Relaxed surfaces of Co4Ga3Ge (Im-3m)

Miller indices refer to the conventional cell with roughly a = 5.7 Å. A slab's termination, or an adsorbate's site, needn't be the most stable one. Unless it was free, the lattice is the bulk crystal's, which may come from another functional.

A (210) slab (40 Co, 30 Ga and 10 Ge atoms, net moment 1.6 μB), relaxed in r2SCAN with the first 32 atoms held:
80
Lattice="5.786 0 0 0 12.8529 0 0 0 25.9805" pbc="T T F"
Ga 0 3.651 10.787
Ga 2.893 3.651 10.787
Ge 0 10.078 10.787
Ga 2.893 10.078 10.787
Co 1.446 5.562 11.416
Co 4.339 5.562 11.416
Co 1.446 11.989 11.416
Co 4.339 11.989 11.416
Ga 0 1.047 12.046
Ge 2.893 1.047 12.046
Ga 0 7.473 12.046
Ga 2.893 7.473 12.046
Co 1.446 2.957 12.675
Co 4.339 2.957 12.675
Co 1.446 9.384 12.675
Co 4.339 9.384 12.675
Ge 0 4.868 13.305
Ga 2.893 4.868 13.305
Ga 0 11.295 13.305
Ga 2.893 11.295 13.305
Co 1.446 0.353 13.934
Co 4.339 0.353 13.934
Co 1.446 6.779 13.934
Co 4.339 6.779 13.934
Ga 0 2.264 14.564
Ga 2.893 2.264 14.564
Ga 0 8.69 14.564
Ge 2.893 8.69 14.564
Co 1.446 4.175 15.193
Co 4.339 4.175 15.193
Co 1.446 10.601 15.193
Co 4.339 10.601 15.193
Ge 2.893 11.571 6.956
Ga 2.893 5.159 7.069
Ga 0 5.263 7.085
Ga 0 11.59 7.146
Co 1.468 0.528 7.731
Co 4.318 0.528 7.731
Co 1.497 6.945 7.807
Co 4.289 6.945 7.807
Ga 2.893 8.913 8.039
Ga 2.893 2.441 8.126
Ga 0 8.835 8.077
Ge 0 2.383 8.175
Co 1.423 4.274 8.86
Co 4.363 4.274 8.86
Co 1.431 10.711 8.902
Co 4.355 10.711 8.902
Ga 2.893 12.642 9.517
Ge 2.893 6.248 9.58
Ga 0 6.259 9.573
Ga 0 12.706 9.575
Co 1.464 1.752 10.198
Co 4.322 1.752 10.198
Co 1.443 8.195 10.179
Co 4.343 8.195 10.179
Ga 2.893 6.088 15.843
Ge 0 12.549 15.833
Ga 2.893 12.524 15.842
Ga 0 6.101 15.85
Co 1.45 1.586 16.395
Co 4.336 1.586 16.395
Co 1.459 8.014 16.389
Co 4.327 8.014 16.389
Ga 0 3.505 17.141
Ge 2.893 3.536 17.145
Ga 0 9.942 17.144
Ga 2.893 10.002 17.204
Co 1.394 11.877 17.645
Co 4.392 11.877 17.645
Co 1.445 5.405 17.722
Co 4.341 5.405 17.722
Ga 2.893 0.778 18.445
Ge 0 7.248 18.418
Ga 2.893 7.257 18.398
Ga 0 0.847 18.503
Co 1.489 2.727 18.854
Co 4.297 2.727 18.854
Co 1.434 9.107 18.888
Co 4.352 9.107 18.888

A (210) slab (40 Co, 30 Ga and 10 Ge atoms, net moment 1.6 μB), relaxed in r2SCAN with the first 28 atoms held:
80
Lattice="5.786 0 0 0 12.8529 0 0 0 26.61" pbc="T T F"
Ga 0 1.047 11.416
Ge 2.893 1.047 11.416
Ga 0 7.473 11.416
Ga 2.893 7.473 11.416
Co 1.446 2.957 12.046
Co 4.339 2.957 12.046
Co 1.446 9.384 12.046
Co 4.339 9.384 12.046
Ge 0 4.868 12.675
Ga 2.893 4.868 12.675
Ga 0 11.295 12.675
Ga 2.893 11.295 12.675
Co 1.446 0.353 13.305
Co 4.339 0.353 13.305
Co 1.446 6.779 13.305
Co 4.339 6.779 13.305
Ga 0 2.264 13.934
Ga 2.893 2.264 13.934
Ga 0 8.69 13.934
Ge 2.893 8.69 13.934
Co 1.446 4.175 14.564
Co 4.339 4.175 14.564
Co 1.446 10.601 14.564
Co 4.339 10.601 14.564
Ga 0 6.085 15.193
Ga 2.893 6.085 15.193
Ge 0 12.512 15.193
Ga 2.893 12.512 15.193
Co 1.497 7 7.109
Co 4.289 7 7.109
Ga 0 8.892 7.511
Ga 2.893 8.957 7.543
Ge 0 2.484 7.564
Ga 2.893 2.561 7.748
Co 1.4 4.387 8.286
Co 4.386 4.387 8.286
Co 1.41 10.714 8.36
Co 4.376 10.714 8.36
Ga 2.893 12.623 8.708
Ga 0 12.681 8.699
Ge 2.893 6.227 8.861
Ga 0 6.284 8.86
Co 1.46 1.665 9.51
Co 4.326 1.665 9.51
Co 1.454 8.172 9.6
Co 4.332 8.172 9.6
Ga 0 3.599 10.116
Ga 2.893 3.654 10.175
Ge 0 10.073 10.168
Ga 2.893 10.085 10.164
Co 1.439 5.56 10.806
Co 4.347 5.56 10.806
Co 1.447 11.997 10.806
Co 4.339 11.997 10.806
Co 1.438 1.55 15.815
Co 4.348 1.55 15.815
Co 1.46 7.994 15.795
Co 4.326 7.994 15.795
Ga 0 3.495 16.428
Ge 2.893 3.509 16.421
Ga 0 9.897 16.437
Ga 2.893 9.922 16.451
Co 1.429 11.819 17.011
Co 4.357 11.819 17.011
Co 1.43 5.472 17.134
Co 4.356 5.472 17.134
Ga 0 0.917 17.839
Ga 2.893 0.867 17.772
Ge 0 7.366 17.8
Ga 2.893 7.325 17.853
Co 1.491 2.802 18.207
Co 4.295 2.802 18.207
Co 1.447 9.24 18.279
Co 4.339 9.24 18.279
Ga 0 4.504 18.916
Ga 2.893 4.597 18.931
Ga 0 11.038 19.04
Ge 2.893 11.033 19.044
Co 1.461 0.037 19.54
Co 4.325 0.037 19.54
